Relaxed structures from a DFT study of an ordered monolayer of the thiol C11H24S (R-SH → RS* + ½ H2, R = undecyl) on bare W(110)

They can include metastable forms, forms that only their symmetry keeps from distorting, and reference structures, such as a clean host or a free molecule. Many lattices were held, and may come from another functional. Learned potentials proposed many of the starting structures, and made any amorphous part.

A slab (11 C, 23 H, 1 S and 12 W atoms), relaxed in rev-vdW-DF2 with the first 6 atoms held:
47
Lattice="0.9126 5.1624 0 -3.6504 2.5812 0 0 0 42" pbc="T T F"
W -1.825 1.291 1
W -2.738 3.872 1
W 0 3.872 1
W 0 0 3.235
W -0.913 2.581 3.235
W -1.825 5.162 3.235
W -2.724 3.89 5.475
W 0 3.872 5.488
W -0.925 6.434 5.475
W -3.626 2.6 7.655
W -0.919 2.553 7.652
W -1.816 5.16 7.78
S -0.152 3.975 9.429
H -3.429 3.148 11.312
C -0.147 4.002 11.306
H -1.155 3.676 11.615
H -3.072 5.801 11.586
H -0.56 6.095 11.653
C 0.242 5.361 11.86
C 0.536 5.282 13.362
H -2.716 4.42 13.452
H -2.32 7.11 13.531
H -0.747 2.199 13.86
H -0.356 4.896 13.895
C 0.052 1.444 13.993
C -3.257 3.892 15.478
H -2.45 3.142 15.6
H -1.968 5.628 15.58
H -0.48 0.897 16.02
H 0.006 3.369 16.031
C -2.83 5.205 16.133
C -2.459 5.055 17.608
H -2.086 1.63 17.706
H -1.643 4.313 17.707
H 0.332 2.047 18.161
H 0.801 4.53 18.16
C -2.033 6.369 18.263
C -1.658 6.235 19.74
H -1.266 2.795 19.792
H -0.85 5.484 19.85
H -2.933 3.141 20.25
H -2.521 5.834 20.308
C -2.124 2.395 20.365
C -1.745 2.27 21.84
H -0.916 1.556 21.979
H -1.427 3.238 22.26
H -2.596 1.908 22.439

A slab (11 C, 23 H, 1 S and 12 W atoms), relaxed in rev-vdW-DF2 with the first 6 atoms held:
47
Lattice="0.9126 5.1624 0 -3.6504 2.5812 0 0 0 42" pbc="T T F"
W -1.825 1.291 1
W -2.738 3.872 1
W 0 3.872 1
W 0 0 3.235
W -0.913 2.581 3.235
W -1.825 5.162 3.235
W -1.82 1.286 5.485
W -2.731 3.877 5.472
W 0.002 3.869 5.492
W -0.914 2.555 7.686
W -1.824 5.137 7.677
W -2.726 7.731 7.69
S -0.388 4.227 9.533
H -1.275 6.204 10.586
C -1.004 5.225 11.016
H -1.912 4.726 11.396
H -3.518 3.032 11.506
C 0.11 5.352 12.041
H 0.293 4.376 12.529
H -1.236 2.235 12.582
C -1.087 1.264 13.094
H -2.662 4.19 13.604
H -1.128 6.206 13.612
C 0.034 1.395 14.126
H -3.468 3.003 14.633
H -0.368 3.453 14.666
C -0.225 2.478 15.173
H -1.182 2.266 15.688
H -1.801 5.398 15.698
C -2.76 5.185 16.211
H -2.617 4.21 16.717
H 0.483 4.661 16.752
C 0.626 3.686 17.258
H -1.867 1.455 17.786
H -0.333 3.472 17.769
C -1.911 6.393 18.298
H -1.761 5.414 18.795
H -3.26 3.276 18.859
C -3.094 2.3 19.357
H -1.021 2.664 19.849
H 0.523 4.649 19.883
C -1.966 2.44 20.38
H -1.805 1.466 20.879
H -2.375 4.505 20.964
C -2.231 3.516 21.432
H -3.142 3.29 22.011
H -1.394 3.6 22.143

A slab (11 C, 23 H, 1 S and 12 W atoms), relaxed in rev-vdW-DF2 with the first 6 atoms held:
47
Lattice="0.9126 5.1624 0 -3.6504 2.5812 0 0 0 42" pbc="T T F"
W -1.825 1.291 1
W -2.738 3.872 1
W 0 3.872 1
W 0 0 3.235
W -0.913 2.581 3.235
W -1.825 5.162 3.235
W -2.735 3.871 5.493
W -0.002 3.867 5.465
W -0.911 6.447 5.5
W -1.813 5.159 7.626
W -3.614 2.58 7.717
W -0.918 2.576 7.709
S -0.393 1.339 9.774
H -2.102 5.401 10.023
C -2.522 4.562 10.631
H -1.782 3.748 10.67
H -0.141 3.144 11.938
C -2.892 5.087 12.016
H -1.572 6.795 12.061
H -3.177 4.231 12.658
H -0.827 5.311 12.652
C -1.769 5.893 12.672
H 0.593 4.262 14.134
C -2.094 6.295 14.111
H -1.775 2.914 14.165
H -0.953 1.451 14.718
H -2.256 5.383 14.719
C -1.921 1.99 14.761
C -2.228 2.36 16.212
H -3.195 2.899 16.259
H -1 4.144 16.291
H -0.172 2.676 16.815
H -1.463 6.596 16.801
C -1.141 3.211 16.871
C -1.446 3.556 18.328
H -2.414 4.091 18.384
H -0.225 5.342 18.432
H -1.589 2.62 18.902
H 0.609 3.87 18.933
C -0.362 4.4 18.998
C -0.663 4.728 20.461
H -1.633 5.256 20.522
H -0.34 1.359 20.586
H -0.799 3.787 21.025
C -0.487 0.407 21.123
H -3.17 2.46 21.12
H -0.735 0.646 22.168

A slab (22 C, 46 H, 2 S and 28 W atoms), relaxed in rev-vdW-DF2 with the first 14 atoms held:
98
Lattice="4.563 10.3248 0 -3.6504 2.5812 0 0 0 42" pbc="T T F"
W -1.825 1.291 1
W -2.738 3.872 1
W 0 3.872 1
W -0.913 6.453 1
W 1.825 6.453 1
W 0.913 9.034 1
W 3.65 9.034 1
W 0 0 3.235
W -0.913 2.581 3.235
W -1.825 5.162 3.235
W 0.913 5.162 3.235
W 0 7.744 3.235
W 2.738 7.744 3.235
W 1.825 10.325 3.235
W 2.728 11.614 5.426
W -2.735 3.877 5.519
W -0.001 3.876 5.498
W -0.93 6.441 5.499
W 1.839 6.465 5.465
W 0.913 9.029 5.486
W 3.654 9.04 5.495
W 0.915 12.892 7.646
W -0.95 2.53 7.665
W 0.947 5.181 7.664
W -0.025 7.758 7.688
W 2.73 7.753 7.694
W 1.826 10.357 7.683
W -1.832 5.161 7.816
S -0.133 3.932 9.427
S 1.366 8.786 9.492
H 0.563 11.443 10.712
H -1.411 6.452 11.083
H 3.307 10.339 11.053
C 2.133 8.531 11.196
C 0.099 3.772 11.29
H 2.259 7.441 11.302
H 1.47 5.423 11.375
C 3.438 9.287 11.377
H 0.02 2.69 11.487
C 1.443 4.358 11.678
H -0.752 4.291 11.761
H 1.363 8.877 11.907
H -2.192 1.661 12.495
H -3.002 3.206 12.783
C 3.889 9.232 12.84
H 0.24 6.91 12.934
C -2.973 2.147 13.111
C 1.746 4.229 13.173
H -0.531 8.473 13.224
H 0.289 10.755 13.168
H -1.93 5.743 13.468
C -0.546 7.409 13.533
H 3.119 9.705 13.48
H 0.952 4.725 13.763
H -0.447 2.198 14.333
C -2.593 2.074 14.591
H -1.231 3.757 14.618
H 1.948 7.434 14.742
C -1.239 2.693 14.929
H 1.968 11.337 14.911
C -0.196 7.312 15.015
H 1.165 8.991 15.024
H -3.381 2.567 15.194
H -0.203 6.25 15.329
C 1.162 7.93 15.345
H -0.982 7.808 15.616
H -2.399 5.308 16.189
C -0.896 2.597 16.416
H 0.458 4.28 16.463
H 0.023 10.568 16.53
H -0.903 1.532 16.723
C 0.451 3.218 16.776
C 1.534 7.853 16.825
H 2.879 9.541 16.794
H -1.695 3.084 17.008
H 1.538 6.794 17.149
C 2.889 8.486 17.132
H 0.749 8.349 17.428
H -0.721 5.878 18.016
C 0.791 3.133 18.265
H 2.115 4.838 18.281
H 1.754 11.191 18.288
H 0.93 12.734 18.522
H 0.806 2.071 18.581
C -1.518 6.363 18.609
C 3.277 8.437 18.61
H -0.014 3.613 18.855
C 0.971 11.69 18.889
H -0.339 9.964 18.951
H 2.488 8.926 19.214
C -1.171 6.296 20.094
H -0.19 6.75 20.301
H -1.138 5.252 20.448
C 1.366 11.684 20.364
H -2.215 1.833 20.521
H 1.728 4.245 20.701
H 1.425 10.655 20.755
H 0.628 12.229 20.975

A slab (22 C, 46 H, 2 S and 28 W atoms), relaxed in rev-vdW-DF2 with the first 14 atoms held:
98
Lattice="-9.1259 2.5812 0 -0.9126 -5.1624 0 0 0 42" pbc="T T F"
W -2.738 -3.872 1
W -9.126 -1.291 1
W -6.388 -1.291 1
W -3.65 -1.291 1
W -0.913 -1.291 1
W -7.301 1.291 1
W -4.563 1.291 1
W -7.301 -2.581 3.235
W -4.563 -2.581 3.235
W -1.825 -2.581 3.235
W -8.213 0 3.235
W -5.476 0 3.235
W -2.738 0 3.235
W 0 0 3.235
W -2.73 -3.872 5.485
W -9.127 -1.282 5.493
W -6.389 -1.293 5.498
W -3.647 -1.294 5.492
W -0.912 -1.301 5.486
W -7.289 1.303 5.475
W -4.561 1.272 5.471
W -7.268 -2.618 7.653
W -4.55 -2.605 7.685
W -1.816 -2.591 7.695
W -8.186 0.019 7.714
W -5.514 0.007 7.697
W -2.719 -0.003 7.691
W -9.121 2.565 7.694
S -9.496 -0.999 9.495
S -4.124 -1.011 9.467
H -6.17 -2.453 10.599
H -1.572 -2.039 10.95
H -2.808 -4.22 11.127
C -1.045 -2.985 11.156
H -6.953 -0.988 11.198
C -4.789 -0.914 11.227
C -6.102 -1.668 11.385
H -4.852 0.159 11.465
H -1.37 -5.013 11.787
C -1.925 -4.055 11.775
H -3.988 -1.375 11.829
H -9.275 -0.189 11.764
H -6.799 1.386 12.17
C -6.203 -2.332 12.762
H -5.358 -3.043 12.867
C -7.51 -3.085 13.013
H -8.359 -2.372 13.028
C -2.366 -3.71 13.203
H -3 -2.803 13.196
H -3.052 0.002 13.204
H -6.059 -1.579 13.561
H -1.481 -3.455 13.816
H -8.085 -0.146 13.843
H -1.543 -0.589 13.899
C -2.209 0.296 13.856
H -5.704 0.583 14.285
C -6.548 1.299 14.329
C -7.827 0.54 14.675
H -8.673 1.251 14.755
H -4.411 -3.756 15.196
H -7.217 -3.166 15.155
H -4.143 -1.065 15.23
C -2.749 0.594 15.254
H -9.258 -1.698 15.529
H -2.848 -4.185 15.897
H -6.861 -0.971 15.881
C -3.377 -0.638 15.909
H -2.605 -1.427 16.014
C -7.704 -0.258 15.973
C -8.971 -1.021 16.357
H -0.685 -2.887 16.468
H -7.427 0.426 16.798
H -4.825 0.385 17.144
H -0.371 -0.657 17.212
H -5.266 -2.124 17.258
C -4.013 -0.358 17.269
H -7.994 -2.558 17.521
C -8.823 -1.833 17.643
C -4.568 -1.609 17.949
H -3.268 0.12 17.935
C -0.058 0.003 18.044
H -3.742 -2.326 18.13
H -1.79 -4.427 18.174
H -8.517 -1.163 18.469
H -6.118 -0.606 19.076
H -8.199 1.038 19.231
H -6.506 -3.095 19.27
C -5.286 -1.312 19.266
C -9.023 1.764 19.324
H -0.815 -1.379 19.564
C -5.834 -2.557 19.963
H -4.594 -0.784 19.952
H -5.002 -3.253 20.178
H -8.791 2.413 20.184
H -7.42 -1.541 21.062
C -6.581 -2.231 21.255
H -6.993 -3.136 21.728
H -5.915 -1.744 21.986

A slab (22 C, 46 H, 2 S and 28 W atoms), relaxed in rev-vdW-DF2 with the first 14 atoms held:
98
Lattice="4.563 10.3248 0 -3.6504 2.5812 0 0 0 42" pbc="T T F"
W -1.825 1.291 1
W -2.738 3.872 1
W 0 3.872 1
W -0.913 6.453 1
W 1.825 6.453 1
W 0.913 9.034 1
W 3.65 9.034 1
W 0 0 3.235
W -0.913 2.581 3.235
W -1.825 5.162 3.235
W 0.913 5.162 3.235
W 0 7.744 3.235
W 2.738 7.744 3.235
W 1.825 10.325 3.235
W 2.728 11.613 5.426
W -2.734 3.877 5.52
W -0.001 3.876 5.498
W -0.929 6.442 5.5
W 1.839 6.464 5.464
W 0.913 9.029 5.485
W 3.656 9.04 5.494
W 0.917 12.891 7.647
W -0.948 2.527 7.667
W 0.948 5.18 7.664
W -0.024 7.758 7.689
W 2.732 7.751 7.686
W 1.825 10.356 7.684
W -1.831 5.161 7.812
S -0.155 3.949 9.427
S 1.381 8.777 9.495
H 0.621 11.416 10.684
H 3.356 10.31 11.017
H -1.41 6.465 11.052
C 2.193 8.496 11.177
C 0.102 3.783 11.286
H 2.331 7.405 11.263
C 3.494 9.261 11.347
H 1.472 5.435 11.357
H 0.032 2.699 11.476
C 1.45 4.37 11.657
H -0.743 4.296 11.773
H 1.435 8.822 11.909
H -2.136 1.66 12.462
H -2.957 3.202 12.745
C 3.947 9.22 12.81
H 0.26 6.919 12.897
C -2.919 2.145 13.078
C 1.767 4.239 13.149
H 0.353 10.746 13.147
H -0.509 8.483 13.191
H -1.906 5.753 13.443
H 3.173 9.694 13.446
C -0.523 7.419 13.5
H 0.978 4.733 13.747
H -0.394 2.218 14.3
C -2.539 2.079 14.557
H -1.19 3.772 14.584
H 1.979 7.438 14.697
C -1.19 2.708 14.895
H 2.03 11.343 14.88
C -0.164 7.321 14.98
H 1.201 8.997 14.982
H -3.331 2.567 15.158
H -0.172 6.258 15.293
C 1.197 7.936 15.303
H -0.946 7.818 15.585
H -2.352 5.334 16.166
C -0.85 2.613 16.383
H 0.498 4.302 16.444
H 0.062 10.573 16.478
H -0.854 1.548 16.689
H 2.92 9.547 16.739
C 0.493 3.237 16.751
C 1.575 7.859 16.781
H -1.653 3.096 16.972
H 1.581 6.8 17.106
C 2.931 8.493 17.082
H 0.793 8.356 17.389
H -0.688 5.898 18.011
C 0.822 3.144 18.241
H 1.803 11.203 18.226
H 2.142 4.853 18.294
H 0.979 12.748 18.447
H 0.836 2.08 18.55
C -1.492 6.372 18.604
C 3.326 8.453 18.558
H 0.011 3.618 18.828
C 1.022 11.708 18.825
H -0.287 9.982 18.905
H 2.54 8.945 19.163
C -1.159 6.28 20.092
H -0.184 6.74 20.319
C 1.425 11.718 20.298
H -2.156 1.872 20.445
H -1.121 5.23 20.427
H 1.728 4.212 20.701
H 1.488 10.693 20.7
H 0.689 12.268 20.907

A slab (11 C, 23 H, 1 S and 16 W atoms), relaxed in rev-vdW-DF2 with the first 8 atoms held:
51
Lattice="-5.4756 0 0 -0.9126 -5.1624 0 0 0 42" pbc="T T F"
W -5.476 -3.872 1
W -2.738 -3.872 1
W -3.65 -1.291 1
W -0.913 -1.291 1
W -4.563 -2.581 3.235
W -1.825 -2.581 3.235
W -2.738 0 3.235
W 0 0 3.235
W -2.754 -3.887 5.477
W -5.472 -3.847 5.471
W -3.651 -1.29 5.505
W -0.913 -1.293 5.484
W -6.379 -5.145 7.671
W -3.689 -5.126 7.682
W -4.523 -2.608 7.728
W -1.875 -2.593 7.707
S -0.543 -1.535 9.413
H -2.417 -4.446 10.78
C -0.711 -1.226 11.246
H -2.737 -0.483 11.188
C -1.729 -0.12 11.472
H -5.175 -0.938 11.575
H -0.989 -2.189 11.705
H -3.44 -2.826 12.344
C -2.645 -4.757 12.91
H -4.663 -3.961 12.927
C -3.629 -3.603 13.112
H -1.624 -4.409 13.167
H -1.96 -0.411 13.621
H -4.348 -1.056 13.947
C -3.537 -2.983 14.507
H -5.547 -2.18 14.596
H -2.501 -2.628 14.674
C -4.506 -1.823 14.731
H -3.713 -3.764 15.271
H -6.113 -4.422 15.521
C -4.369 -1.168 16.107
H -3.332 -0.8 16.235
H -0.907 -0.386 16.193
C -5.347 -0.013 16.319
H -4.519 -1.93 16.896
H -1.518 -2.611 17.07
C -6.135 -4.497 17.683
H -2.685 -3.755 17.735
H -5.105 -4.106 17.808
C -1.662 -3.358 17.873
H -5.362 -0.085 18.484
C -1.558 -2.677 19.236
H -2.285 -1.855 19.334
H -0.551 -2.255 19.394
H -1.747 -3.392 20.053

A slab (11 C, 23 H, 1 S and 16 W atoms), relaxed in rev-vdW-DF2 with the first 8 atoms held:
51
Lattice="5.4756 0 0 -1.8252 5.1624 0 0 0 42" pbc="T T F"
W 0.913 1.291 1
W 3.65 1.291 1
W 0 3.872 1
W 2.738 3.872 1
W 0 0 3.235
W 2.738 0 3.235
W -0.913 2.581 3.235
W 1.825 2.581 3.235
W 0.912 1.293 5.504
W 3.637 1.296 5.464
W 0 3.872 5.49
W 2.737 3.868 5.504
W 5.448 0.027 7.636
W 2.73 0.022 7.716
W 1.87 2.551 7.695
W 4.539 2.589 7.72
S 0.447 3.521 9.523
H 0.582 0.76 10.501
H 2.28 2.604 10.853
C 1.208 2.735 11.071
C 0.508 1.428 11.383
H 4.902 1.606 11.542
H 1.082 3.487 11.867
H -1.377 3.896 12.089
H 2.184 0.525 12.41
C 1.111 0.729 12.603
C -1.431 4.587 12.953
H 2.966 4.794 13.105
H 1.083 1.409 13.477
H 3.964 1.9 13.724
H 0.215 3.712 14.055
C -0.865 3.912 14.201
C 3.902 2.61 14.571
H 2.821 2.81 14.716
H -0.924 4.616 15.055
H 1.986 5.107 15.362
H 0.072 1.751 15.685
C 4.467 1.953 15.831
C 3.757 0.654 16.211
H 2.678 0.859 16.362
H 4.407 2.666 16.675
H 1.854 3.147 16.964
H 3.577 4.948 17.321
C 2.496 5.149 17.465
C 1.78 3.844 17.82
H 0.7 4.05 17.948
H 4.253 0.687 18.319
H 3.404 2.96 18.979
C 2.327 3.175 19.08
H 1.813 2.224 19.29
H 2.201 3.826 19.96

A slab (11 C, 23 H, 1 S and 16 W atoms), relaxed in rev-vdW-DF2 with the first 8 atoms held:
51
Lattice="3.6504 5.1624 0 -3.6504 2.5812 0 0 0 42" pbc="T T F"
W -1.825 1.291 1
W 0.913 1.291 1
W 0 3.872 1
W 2.738 3.872 1
W 0 0 3.235
W -0.913 2.581 3.235
W 1.825 2.581 3.235
W 0.913 5.162 3.235
W -1.822 1.298 5.498
W -2.73 3.864 5.461
W -0.005 3.868 5.497
W 2.733 3.875 5.497
W -0.929 2.601 7.646
W -3.621 2.577 7.712
W -1.812 5.14 7.707
W 0.917 5.165 7.68
S 2.243 4.187 9.526
H -0.588 3.789 10.486
H 0.958 5.717 10.93
C 1.285 4.675 11.082
H 0.511 2.673 11.311
C 0.134 3.715 11.324
H 2.033 4.642 11.892
H -2.465 3.064 12.117
C -0.58 3.993 12.648
H -0.977 5.027 12.648
H -1.316 1.976 12.908
C -1.716 3.009 12.932
H 0.152 3.951 13.48
H 3.026 4.884 13.825
H 0.849 1.709 14.301
C -2.39 3.262 14.281
H 0.562 6.398 14.586
C 0.153 7.427 14.615
H -1.622 3.23 15.079
H 1.266 4.146 15.485
H -0.911 0.962 16.001
C 3.146 5.094 15.972
C 2.031 4.098 16.286
H -1.212 5.65 16.252
H -3.384 2.468 16.767
H -0.528 3.411 17.099
C 1.351 4.327 17.636
H 0.949 5.359 17.677
H 0.626 2.303 17.843
C 0.223 3.331 17.908
H 2.105 4.262 18.445
C -0.456 3.533 19.261
H -0.885 4.545 19.343
H -1.272 2.809 19.417
H 0.263 3.409 20.088
